Relaxed crystal structures

Mg2TcRuB2 (F222), relaxed in r2SCAN:
{"group": "F222", "cell": {"a": 6.686, "b": 9.228, "c": 10.321}, "sites": [["Mg", "16k", 0.8724, 0.8788, 0.8763], ["Ru", "8g", 0, 0, 0.3632], ["Tc", "8h", 0.25, 0.25, 0.3869], ["B", "8f", 0, 0.3218, 0], ["B", "8i", 0.25, 0.4232, 0.25]]}

Mg2Ru2SiB (F222), relaxed in r2SCAN:
{"group": "F222", "cell": {"a": 6.89, "b": 9.185, "c": 11.252}, "sites": [["Mg", "16k", 0.886, 0.8657, 0.8649], ["Ru", "8g", 0, 0, 0.372], ["Ru", "8h", 0.25, 0.25, 0.4212], ["B", "8f", 0, 0.3288, 0], ["Si", "8i", 0.25, 0.396, 0.25]]}

MgRuB (P6222), relaxed in r2SCAN:
{"group": "P6_222", "cell": {"a": 5.854, "c": 8.016}, "sites": [["Mg", "6j", 0.2467, 0.4934, 0.5], ["Ru", "3b", 0, 0, 0.5], ["Ru", "3d", 0.5, 0, 0.5], ["B", "6i", 0.1655, 0.331, 0]]}

Mg2Ru2BeB (F222), relaxed in r2SCAN:
{"group": "F222", "cell": {"a": 6.646, "b": 9.51, "c": 10.453}, "sites": [["Mg", "16k", 0.8782, 0.8731, 0.8743], ["Ru", "8g", 0, 0, 0.3713], ["Ru", "8h", 0.25, 0.25, 0.3965], ["B", "8f", 0, 0.3276, 0], ["Be", "8i", 0.25, 0.4216, 0.25]]}

Mg2FeRuB2 (F222), relaxed in r2SCAN:
{"group": "F222", "cell": {"a": 6.447, "b": 9.137, "c": 10.139}, "sites": [["Mg", "16k", 0.8742, 0.8748, 0.877], ["Ru", "8g", 0, 0, 0.3626], ["Fe", "8h", 0.25, 0.25, 0.3828], ["B", "8f", 0, 0.3258, 0], ["B", "8i", 0.25, 0.418, 0.25]]}

Mg4Ru3B5 (C2), relaxed in r2SCAN:
{"group": "C2", "cell": {"a": 6.508, "b": 10.189, "c": 5.584, "beta": 127.5}, "sites": [["Mg", "4c", 0.742, 0.875, 0.7789], ["Mg", "4c", 0.0188, 0.1122, 0.2699], ["B", "2a", 0, 0.3312, 0], ["Ru", "2a", 0, 0.638, 0], ["Ru", "2b", 0, 0.8691, 0.5], ["Ru", "2b", 0, 0.5971, 0.5], ["B", "4c", 0.3507, -0.0226, 0.6894], ["B", "4c", 0.7078, 0.2373, 0.8627]]}
